Relaxed structures from a DFT study of interstitial Cu at the coherent twin boundary on (111) in BN (F-43m)

They can include metastable forms and reference structures, such as a clean host or a free molecule. Learned potentials proposed many of the starting structures, and made any amorphous part.

A guest at one site (B192CuN192, charge +1), relaxed in r2SCAN:
385
Lattice="7.6573 -4.4209 0 0 8.8419 0 0 0 33.382" pbc="T T T"
B 2.833 -0.274 0.036
B 5.154 -0.016 -0.003
Cu 1.872 1.115 0.764
N 6.407 -2.208 1.569
N 2.657 -0.273 1.557
N 0.034 0.012 1.55
N 5.136 -0.002 1.57
N 6.389 2.216 1.56
N 3.845 2.25 1.6
N 0 4.438 1.564
N 2.565 4.43 1.56
N 5.132 4.42 1.561
N 1.271 6.592 1.555
N 3.88 6.582 1.568
N 1.264 2.334 1.874
B 5.139 -2.964 2.099
B 3.912 -0.791 2.133
B 6.407 -0.732 2.1
B 5.127 1.476 2.109
B 7.656 1.471 2.092
B 3.859 3.729 2.103
B 6.402 3.687 2.09
B 1.274 3.772 2.145
B 2.576 5.886 2.092
B 1.307 8.025 2.097
B 7.654 -2.912 2.182
B 2.592 1.775 2.344
N 5.129 -2.945 3.664
N 7.654 -2.95 3.711
N 1.302 -0.735 3.654
N 3.869 -0.741 3.678
N 6.405 -0.73 3.664
N 5.126 1.48 3.663
N 1.291 3.742 3.714
N 3.847 3.706 3.667
N 6.4 3.692 3.655
N 0.013 5.908 3.659
N 2.572 5.908 3.658
N 2.593 1.482 3.752
B 6.39 -3.683 4.212
B 2.579 -1.468 4.192
B 5.136 -1.473 4.202
B 1.282 0.735 4.214
B 3.872 0.733 4.219
B 6.404 0.745 4.192
B 0.015 2.968 4.217
B 2.57 3.004 4.247
B 5.127 2.958 4.19
B 1.291 5.19 4.215
B 3.849 5.177 4.195
B 0.016 7.376 4.187
N 2.572 -1.463 5.746
N 6.4 0.746 5.746
N 5.122 2.957 5.744
N 3.845 5.171 5.748
N 0.016 7.379 5.743
N 6.392 -3.681 5.758
N 5.129 -1.468 5.752
N 1.292 0.741 5.756
N 3.857 0.741 5.759
N 0.016 2.96 5.76
N 2.571 2.97 5.77
N 1.293 5.183 5.761
B 3.848 -2.2 6.276
B 6.397 -2.204 6.283
B 0.013 0.006 6.28
B 2.572 0.006 6.279
B 5.128 0.006 6.281
B 1.29 2.221 6.284
B 3.851 2.22 6.282
B 6.399 2.22 6.272
B 0.017 4.436 6.282
B 2.569 4.444 6.288
B 5.119 4.43 6.279
B 1.293 6.647 6.279
N 3.844 -2.201 7.826
N 6.396 -2.203 7.83
N 0.014 0.008 7.828
N 2.569 0.008 7.827
N 5.123 0.007 7.829
N 1.291 2.219 7.829
N 3.845 2.219 7.828
N 6.396 2.22 7.824
N 0.015 4.432 7.829
N 2.567 4.435 7.832
N 5.117 4.428 7.827
N 1.291 6.645 7.828
B 5.118 -2.939 8.358
B 1.29 -0.728 8.358
B 3.844 -0.729 8.357
B 6.396 -0.729 8.359
B 0.013 1.481 8.359
B 2.568 1.482 8.357
B 5.121 1.482 8.357
B 1.29 3.694 8.359
B 3.843 3.694 8.359
B 6.394 3.692 8.356
B 0.014 5.905 8.357
B 2.566 5.907 8.359
N 5.116 -2.94 9.92
N 1.288 -0.729 9.921
N 3.841 -0.729 9.92
N 6.393 -0.73 9.921
N 0.012 1.481 9.921
N 2.565 1.481 9.92
N 5.117 1.481 9.92
N 1.288 3.692 9.921
N 3.84 3.692 9.921
N 6.392 3.691 9.92
N 0.012 5.903 9.92
N 2.564 5.903 9.921
B 3.84 -2.203 10.447
B 6.392 -2.204 10.447
B 0.011 0.007 10.447
B 2.564 0.007 10.447
B 5.116 0.007 10.447
B 1.287 2.217 10.447
B 3.84 2.217 10.447
B 6.392 2.218 10.447
B 0.011 4.428 10.447
B 2.563 4.429 10.447
B 5.116 4.428 10.447
B 1.287 6.639 10.447
N 3.838 -2.204 11.998
N 6.39 -2.205 11.998
N 0.009 0.006 11.998
N 2.561 0.006 11.998
N 5.114 0.006 11.998
N 1.285 2.216 11.998
N 3.838 2.216 11.998
N 6.39 2.216 11.998
N 0.009 4.427 11.998
N 2.561 4.427 11.998
N 5.114 4.427 11.998
N 1.285 6.637 11.998
B 6.389 -3.679 12.52
B 2.561 -1.468 12.52
B 5.113 -1.468 12.52
B 1.284 0.742 12.52
B 3.837 0.742 12.52
B 6.389 0.742 12.52
B 0.008 2.953 12.52
B 2.561 2.953 12.52
B 5.113 2.953 12.52
B 1.284 5.163 12.52
B 3.837 5.163 12.52
B 0.008 7.374 12.52
N 6.387 -3.68 14.075
N 2.558 -1.469 14.075
N 5.111 -1.469 14.075
N 1.282 0.741 14.075
N 3.834 0.741 14.075
N 6.387 0.741 14.075
N 0.006 2.952 14.075
N 2.558 2.951 14.074
N 5.111 2.951 14.075
N 1.282 5.162 14.075
N 3.834 5.162 14.075
N 0.006 7.372 14.075
B 5.11 -2.943 14.595
B 1.281 -0.733 14.595
B 3.834 -0.733 14.595
B 6.386 -0.733 14.595
B 0.005 1.477 14.595
B 2.557 1.477 14.595
B 5.11 1.477 14.595
B 1.281 3.688 14.595
B 3.834 3.688 14.595
B 6.386 3.688 14.595
B 0.005 5.898 14.595
B 2.557 5.898 14.595
N 5.108 -2.945 16.151
N 1.279 -0.734 16.151
N 3.831 -0.734 16.151
N 6.384 -0.734 16.151
N 0.003 1.476 16.151
N 2.555 1.476 16.151
N 5.108 1.476 16.151
N 1.279 3.687 16.151
N 3.831 3.687 16.151
N 6.384 3.687 16.151
N 0.003 5.897 16.151
N 2.555 5.897 16.151
B 3.831 -2.208 16.67
B 6.383 -2.208 16.67
B 0.002 0.002 16.67
B 2.554 0.002 16.67
B 5.107 0.002 16.67
B 1.278 2.213 16.67
B 3.831 2.213 16.67
B 6.383 2.213 16.67
B 0.002 4.423 16.67
B 2.554 4.423 16.67
B 5.107 4.423 16.67
B 1.278 6.634 16.67
N 3.828 -2.21 18.229
N 6.381 -2.21 18.229
N 0 0.001 18.229
N 2.552 0.001 18.229
N 5.104 0.001 18.229
N 1.276 2.211 18.229
N 3.828 2.211 18.229
N 6.381 2.211 18.229
N 0 4.422 18.229
N 2.552 4.422 18.229
N 5.104 4.422 18.229
N 1.276 6.632 18.229
B 6.38 -3.684 18.745
B 2.551 -1.473 18.745
B 5.104 -1.473 18.745
B 7.656 -1.473 18.745
B 1.275 0.737 18.745
B 3.828 0.737 18.745
B 6.38 0.737 18.745
B 2.551 2.948 18.745
B 5.104 2.948 18.745
B 7.656 2.948 18.745
B 1.275 5.158 18.745
B 3.828 5.158 18.745
N 5.101 -1.474 20.306
N 7.654 -1.474 20.307
N 1.273 0.736 20.307
N 3.825 0.736 20.306
N 6.378 0.736 20.306
N 2.549 2.947 20.307
N 5.101 2.947 20.306
N 7.654 2.947 20.306
N 1.273 5.157 20.306
N 3.825 5.157 20.306
N 6.378 5.157 20.307
N 2.549 7.367 20.306
B 7.653 -2.948 20.822
B 3.824 -0.738 20.821
B 6.377 -0.738 20.821
B 2.548 1.472 20.821
B 5.101 1.473 20.821
B 7.653 1.472 20.821
B 1.272 3.683 20.821
B 3.824 3.683 20.821
B 6.377 3.683 20.821
B 2.548 5.893 20.821
B 5.101 5.893 20.821
B 1.272 8.104 20.821
N 7.651 -2.95 22.385
N 3.822 -0.739 22.385
N 6.374 -0.739 22.385
N 2.546 1.471 22.385
N 5.098 1.471 22.385
N 7.651 1.471 22.385
N 1.27 3.682 22.385
N 3.822 3.682 22.385
N 6.375 3.682 22.385
N 2.546 5.892 22.385
N 5.098 5.892 22.385
N 1.27 8.103 22.385
B 6.374 -2.213 22.898
B 2.545 -0.003 22.898
B 5.098 -0.003 22.898
B 7.65 -0.003 22.898
B 1.269 2.208 22.898
B 3.822 2.208 22.898
B 6.374 2.208 22.898
B 2.545 4.418 22.898
B 5.098 4.418 22.898
B 7.65 4.418 22.898
B 1.269 6.628 22.898
B 3.821 6.628 22.898
N 6.371 -2.214 24.463
N 2.543 -0.004 24.463
N 5.095 -0.004 24.463
N 7.647 -0.004 24.463
N 1.267 2.206 24.463
N 3.82 2.207 24.463
N 6.371 2.206 24.463
N 2.543 4.417 24.463
N 5.095 4.417 24.463
N 7.648 4.416 24.463
N 1.267 6.627 24.463
N 3.819 6.627 24.463
B 5.093 -1.477 24.978
B 7.647 -1.478 24.979
B 1.266 0.732 24.979
B 3.818 0.733 24.979
B 6.37 0.733 24.979
B 2.543 2.943 24.979
B 5.095 2.943 24.98
B 7.647 2.942 24.979
B 1.266 5.152 24.979
B 3.819 5.153 24.979
B 6.371 5.153 24.979
B 2.542 7.363 24.979
N 5.089 -1.477 26.558
N 7.643 -1.479 26.559
N 1.263 0.73 26.56
N 3.816 0.732 26.559
N 6.367 0.732 26.561
N 2.541 2.941 26.559
N 5.094 2.942 26.561
N 7.644 2.939 26.56
N 1.264 5.15 26.559
N 3.817 5.152 26.561
N 6.368 5.152 26.558
N 2.539 7.361 26.56
B 6.362 -2.214 27.068
B 2.54 -0.008 27.072
B 5.089 -0.004 27.072
B 7.643 -0.006 27.072
B 1.264 2.204 27.07
B 3.818 2.205 27.072
B 6.368 2.204 27.076
B 2.541 4.414 27.072
B 5.094 4.416 27.073
B 7.643 4.412 27.071
B 1.263 6.621 27.072
B 3.814 6.625 27.073
N 6.355 -2.211 28.63
N 2.539 -0.011 28.641
N 5.086 -0.004 28.644
N 7.639 -0.007 28.643
N 1.261 2.204 28.637
N 3.818 2.204 28.642
N 2.54 4.412 28.641
N 5.092 4.416 28.645
N 7.639 4.41 28.638
N 1.261 6.616 28.64
N 3.812 6.623 28.646
N 6.366 2.202 28.651
B 7.625 -2.95 29.129
B 6.356 -0.739 29.146
B 2.544 1.465 29.143
B 1.26 3.678 29.144
B 3.82 3.678 29.149
B 1.26 8.085 29.143
B 3.813 -0.746 29.155
B 5.09 1.467 29.16
B 7.642 1.464 29.159
B 6.366 3.676 29.159
B 2.537 5.881 29.154
B 5.086 5.889 29.154
N 7.612 -2.944 30.672
N 3.815 -0.752 30.737
N 6.351 -0.735 30.722
N 2.547 1.462 30.713
N 5.09 1.464 30.743
N 7.642 1.464 30.739
N 1.257 3.678 30.717
N 3.823 3.678 30.722
N 6.364 3.675 30.741
N 2.538 5.875 30.729
N 5.082 5.888 30.735
N 1.262 8.078 30.705
B 1.245 0.714 31.146
B 7.609 -1.465 31.186
B 3.821 0.715 31.244
B 2.556 2.948 31.198
B 7.643 2.936 31.248
B 3.815 5.145 31.25
B 1.26 5.15 31.25
B 6.351 5.153 31.238
B 2.542 7.342 31.229
B 5.09 -1.486 31.255
B 6.368 0.735 31.257
B 5.091 2.936 31.256
N 1.069 0.803 32.604
N 5.107 -1.492 32.846
N 7.594 -1.427 32.799
N 3.869 0.689 32.844
N 6.385 0.741 32.843
N 5.085 2.93 32.846
N 7.648 2.945 32.83
N 2.534 2.957 32.772
N 1.264 5.15 32.834
N 3.819 5.127 32.837
N 6.328 5.15 32.83
N 2.56 7.289 32.802
B 1.176 2.281 32.941
B 7.59 4.426 33.299
B 6.367 -2.225 33.37
B 7.65 0.021 33.368
B 3.823 2.199 33.367
B 6.375 2.207 33.37
B 2.535 4.423 33.361
B 5.086 4.405 33.367
B 1.261 6.611 33.366
B 3.862 6.566 33.374

A guest at one site (B192CuN192, charge +1), relaxed in r2SCAN:
385
Lattice="7.6573 -4.4209 0 0 8.8419 0 0 0 33.382" pbc="T T T"
N 6.356 -2.212 1.502
N 2.539 -0.011 1.512
N 5.086 -0.005 1.515
N 7.64 -0.007 1.514
N 1.261 2.203 1.508
N 3.818 2.203 1.513
N 6.367 2.202 1.522
N 2.54 4.411 1.512
N 5.093 4.415 1.516
N 7.64 4.41 1.509
N 1.261 6.616 1.511
N 3.812 6.623 1.517
B 7.626 -2.951 2.001
B 3.814 -0.747 2.025
B 6.357 -0.74 2.016
B 2.544 1.464 2.014
B 5.091 1.466 2.03
B 7.642 1.464 2.029
B 1.26 3.677 2.015
B 3.821 3.677 2.02
B 6.366 3.675 2.03
B 2.537 5.88 2.024
B 5.086 5.889 2.025
B 1.261 8.085 2.014
N 7.613 -2.945 3.544
N 3.815 -0.753 3.608
N 6.352 -0.735 3.593
N 2.547 1.461 3.585
N 5.09 1.463 3.614
N 7.643 1.463 3.61
N 1.257 3.677 3.588
N 3.823 3.677 3.593
N 6.365 3.674 3.611
N 2.538 5.874 3.599
N 5.083 5.887 3.606
N 1.262 8.078 3.578
B 1.246 0.714 4.02
B 5.091 -1.487 4.125
B 7.61 -1.466 4.058
B 3.822 0.714 4.115
B 6.368 0.734 4.127
B 2.556 2.947 4.07
B 5.091 2.935 4.126
B 7.644 2.935 4.12
B 1.261 5.149 4.12
B 3.815 5.143 4.12
B 6.351 5.152 4.109
B 2.542 7.34 4.099
N 1.069 0.804 5.48
N 2.534 2.956 5.644
N 5.108 -1.493 5.717
N 7.594 -1.428 5.671
N 3.87 0.687 5.713
N 6.386 0.74 5.713
N 5.086 2.929 5.716
N 7.648 2.945 5.701
N 1.264 5.148 5.705
N 3.82 5.125 5.707
N 6.329 5.149 5.701
N 2.56 7.285 5.67
B 1.176 2.282 5.821
B 6.367 -2.225 6.24
B 5.154 -0.017 6.25
B 7.649 0.021 6.238
B 3.824 2.199 6.237
B 6.375 2.207 6.24
B 2.536 4.422 6.232
B 5.087 4.404 6.237
B 7.592 4.427 6.172
B 1.261 6.609 6.236
B 3.863 6.563 6.243
B 2.837 -0.281 6.286
Cu 1.891 1.108 7.018
N 6.406 -2.207 7.821
N 2.659 -0.286 7.806
N 0.036 0.013 7.802
N 5.135 -0.002 7.823
N 7.655 0.019 7.816
N 6.387 2.217 7.811
N 2.566 4.43 7.813
N 5.134 4.42 7.812
N 1.27 6.589 7.807
N 3.882 6.578 7.818
N 3.845 2.251 7.852
N 1.259 2.34 8.103
B 7.653 1.471 8.347
B 6.404 3.686 8.344
B 2.578 5.884 8.347
B 5.14 -2.965 8.353
B 7.656 -2.909 8.435
B 3.913 -0.795 8.387
B 6.405 -0.73 8.358
B 5.125 1.478 8.367
B 3.863 3.728 8.361
B 1.27 3.773 8.399
B 1.307 8.022 8.35
B 2.587 1.784 8.597
N 5.128 -2.944 9.93
N 1.302 -0.732 9.918
N 3.868 -0.74 9.941
N 6.405 -0.729 9.934
N 5.125 1.482 9.935
N 3.849 3.703 9.937
N 6.402 3.692 9.921
N 0.012 5.909 9.925
N 2.574 5.906 9.924
N 0.001 1.476 9.98
N 2.587 1.5 10.017
N 1.287 3.739 9.979
B 3.853 -2.21 10.466
B 6.391 -2.202 10.481
B 0.016 0.002 10.468
B 2.583 -0.01 10.466
B 5.132 0.005 10.47
B 1.273 2.243 10.515
B 3.876 2.234 10.505
B 6.403 2.223 10.46
B 0.012 4.446 10.482
B 2.57 4.447 10.481
B 5.129 4.434 10.464
B 1.295 6.638 10.458
N 3.847 -2.204 12.017
N 6.393 -2.197 12.026
N 0.019 0.004 12.018
N 2.571 0.005 12.015
N 5.123 0.011 12.019
N 1.287 2.228 12.039
N 3.856 2.228 12.034
N 6.399 2.223 12.015
N 0.01 4.438 12.028
N 2.574 4.436 12.026
N 5.126 4.431 12.017
N 1.294 6.639 12.012
B 6.398 -3.675 12.547
B 2.57 -1.468 12.544
B 5.119 -1.464 12.549
B 1.292 0.743 12.548
B 3.849 0.745 12.548
B 6.396 0.75 12.55
B 1.292 5.17 12.549
B 3.849 5.168 12.549
B 0.018 7.376 12.544
B 0.009 2.964 12.558
B 2.571 2.964 12.557
B 5.129 2.962 12.553
N 6.397 -3.675 14.096
N 2.567 -1.466 14.094
N 5.118 -1.464 14.098
N 1.291 0.744 14.096
N 3.843 0.745 14.096
N 6.394 0.748 14.099
N 0.012 2.959 14.102
N 2.568 2.958 14.101
N 5.123 2.958 14.1
N 1.291 5.168 14.097
N 3.846 5.167 14.098
N 0.016 7.376 14.095
B 5.12 -2.938 14.623
B 1.29 -0.73 14.621
B 3.842 -0.729 14.622
B 6.393 -0.726 14.625
B 0.014 1.482 14.623
B 2.567 1.482 14.622
B 5.119 1.483 14.624
B 1.289 3.695 14.625
B 3.845 3.694 14.625
B 6.397 3.693 14.623
B 0.014 5.904 14.623
B 2.567 5.903 14.622
N 5.117 -2.939 16.173
N 1.288 -0.73 16.172
N 3.84 -0.729 16.173
N 6.392 -0.728 16.174
N 0.012 1.481 16.173
N 2.564 1.481 16.173
N 5.116 1.482 16.174
N 1.288 3.692 16.174
N 3.841 3.692 16.174
N 6.394 3.692 16.173
N 0.012 5.902 16.173
N 2.565 5.902 16.173
B 3.84 -2.203 16.697
B 6.392 -2.203 16.697
B 0.012 0.007 16.697
B 2.563 0.007 16.696
B 5.115 0.008 16.697
B 1.287 2.218 16.697
B 3.84 2.218 16.697
B 6.392 2.218 16.697
B 0.011 4.429 16.697
B 2.564 4.429 16.697
B 5.117 4.428 16.697
B 1.287 6.639 16.697
N 3.837 -2.204 18.249
N 6.39 -2.204 18.249
N 0.009 0.006 18.249
N 2.561 0.006 18.249
N 5.113 0.006 18.249
N 1.285 2.216 18.249
N 3.837 2.217 18.249
N 6.39 2.216 18.249
N 0.009 4.427 18.25
N 2.561 4.427 18.249
N 5.114 4.427 18.249
N 1.285 6.637 18.249
B 6.389 -3.679 18.771
B 2.56 -1.468 18.771
B 5.113 -1.468 18.771
B 1.284 0.742 18.771
B 3.836 0.742 18.771
B 6.389 0.742 18.771
B 0.008 2.953 18.771
B 2.56 2.953 18.771
B 5.113 2.953 18.771
B 1.284 5.163 18.771
B 3.837 5.163 18.771
B 0.008 7.374 18.771
N 6.387 -3.68 20.326
N 2.558 -1.469 20.326
N 5.111 -1.469 20.326
N 1.282 0.741 20.326
N 3.834 0.741 20.326
N 6.387 0.741 20.326
N 0.006 2.952 20.326
N 2.558 2.952 20.326
N 5.111 2.952 20.326
N 1.282 5.162 20.326
N 3.834 5.162 20.326
N 0.006 7.372 20.326
B 5.11 -2.943 20.846
B 1.281 -0.733 20.846
B 3.834 -0.733 20.846
B 6.386 -0.733 20.846
B 0.005 1.477 20.846
B 2.557 1.477 20.846
B 5.11 1.477 20.846
B 1.281 3.688 20.846
B 3.834 3.688 20.846
B 6.386 3.688 20.846
B 0.005 5.898 20.846
B 2.557 5.898 20.846
N 5.108 -2.945 22.403
N 1.279 -0.734 22.403
N 3.831 -0.734 22.403
N 6.384 -0.734 22.403
N 0.003 1.476 22.403
N 2.555 1.476 22.403
N 5.108 1.476 22.403
N 1.279 3.687 22.403
N 3.831 3.687 22.403
N 6.384 3.687 22.403
N 0.003 5.897 22.403
N 2.555 5.897 22.403
B 3.831 -2.208 22.921
B 6.383 -2.208 22.921
B 0.002 0.002 22.921
B 2.554 0.002 22.921
B 5.107 0.002 22.921
B 1.278 2.213 22.921
B 3.831 2.213 22.921
B 6.383 2.213 22.921
B 0.002 4.423 22.921
B 2.554 4.423 22.921
B 5.107 4.423 22.921
B 1.278 6.633 22.921
N 3.828 -2.21 24.48
N 6.381 -2.21 24.48
N 0 0.001 24.48
N 2.552 0.001 24.48
N 5.105 0.001 24.48
N 1.276 2.211 24.48
N 3.828 2.211 24.48
N 6.381 2.211 24.48
N 0 4.422 24.48
N 2.552 4.422 24.48
N 5.105 4.422 24.48
N 1.276 6.632 24.48
B 6.38 -3.684 25.001
B 2.551 -1.473 25.001
B 5.104 -1.473 25.001
B 7.656 -1.473 25.001
B 1.275 0.737 25.001
B 3.828 0.737 25.001
B 6.38 0.737 25.001
B 2.551 2.948 25.001
B 5.104 2.948 25.001
B 7.656 2.948 25.001
B 1.275 5.158 25.001
B 3.828 5.158 25.001
N 5.101 -1.475 26.575
N 7.654 -1.475 26.575
N 1.273 0.736 26.575
N 3.825 0.736 26.575
N 6.378 0.736 26.575
N 2.549 2.946 26.575
N 5.101 2.946 26.575
N 7.654 2.946 26.575
N 1.273 5.157 26.575
N 3.825 5.157 26.575
N 6.378 5.157 26.575
N 2.549 7.367 26.575
B 6.377 -2.212 27.093
B 2.548 -0.002 27.092
B 5.101 -0.002 27.092
B 7.653 -0.002 27.092
B 1.272 2.209 27.092
B 3.824 2.209 27.093
B 6.377 2.209 27.093
B 2.548 4.419 27.093
B 5.101 4.419 27.093
B 7.653 4.419 27.093
B 1.272 6.63 27.093
B 3.824 6.63 27.092
N 6.374 -2.213 28.655
N 2.546 -0.003 28.655
N 5.098 -0.003 28.655
N 7.651 -0.003 28.655
N 1.27 2.207 28.655
N 3.822 2.208 28.655
N 6.375 2.207 28.655
N 2.546 4.418 28.655
N 5.098 4.418 28.655
N 7.651 4.418 28.655
N 1.27 6.628 28.655
N 3.822 6.628 28.655
B 7.65 -2.951 29.168
B 3.821 -0.74 29.168
B 6.374 -0.74 29.168
B 2.545 1.47 29.168
B 5.098 1.47 29.169
B 7.65 1.47 29.168
B 1.269 3.681 29.168
B 3.822 3.681 29.169
B 6.374 3.681 29.168
B 2.545 5.891 29.168
B 5.098 5.891 29.168
B 1.269 8.101 29.169
N 7.648 -2.952 30.734
N 3.818 -0.741 30.733
N 6.371 -0.741 30.734
N 2.543 1.469 30.734
N 5.095 1.469 30.735
N 7.648 1.468 30.734
N 1.267 3.679 30.734
N 3.82 3.679 30.735
N 6.372 3.679 30.734
N 2.543 5.889 30.734
N 5.095 5.89 30.734
N 1.266 8.1 30.735
B 5.093 -1.478 31.245
B 7.647 -1.479 31.245
B 1.266 0.731 31.246
B 3.818 0.732 31.245
B 6.37 0.732 31.246
B 2.543 2.942 31.245
B 5.095 2.942 31.246
B 7.647 2.941 31.246
B 1.266 5.152 31.245
B 3.819 5.153 31.246
B 6.371 5.153 31.245
B 2.542 7.363 31.246
N 5.089 -1.478 32.812
N 7.644 -1.479 32.813
N 1.264 0.729 32.814
N 3.816 0.731 32.814
N 6.368 0.731 32.816
N 2.541 2.941 32.813
N 5.094 2.941 32.816
N 7.645 2.939 32.815
N 1.264 5.149 32.813
N 3.817 5.151 32.815
N 6.368 5.152 32.813
N 2.539 7.36 32.814
B 6.363 -2.214 33.319
B 2.54 -0.008 33.323
B 5.089 -0.005 33.324
B 7.643 -0.007 33.324
B 1.264 2.204 33.322
B 3.818 2.204 33.324
B 6.368 2.203 33.328
B 2.541 4.413 33.323
B 5.094 4.415 33.325
B 7.643 4.412 33.323
B 1.263 6.621 33.324
B 3.815 6.625 33.325
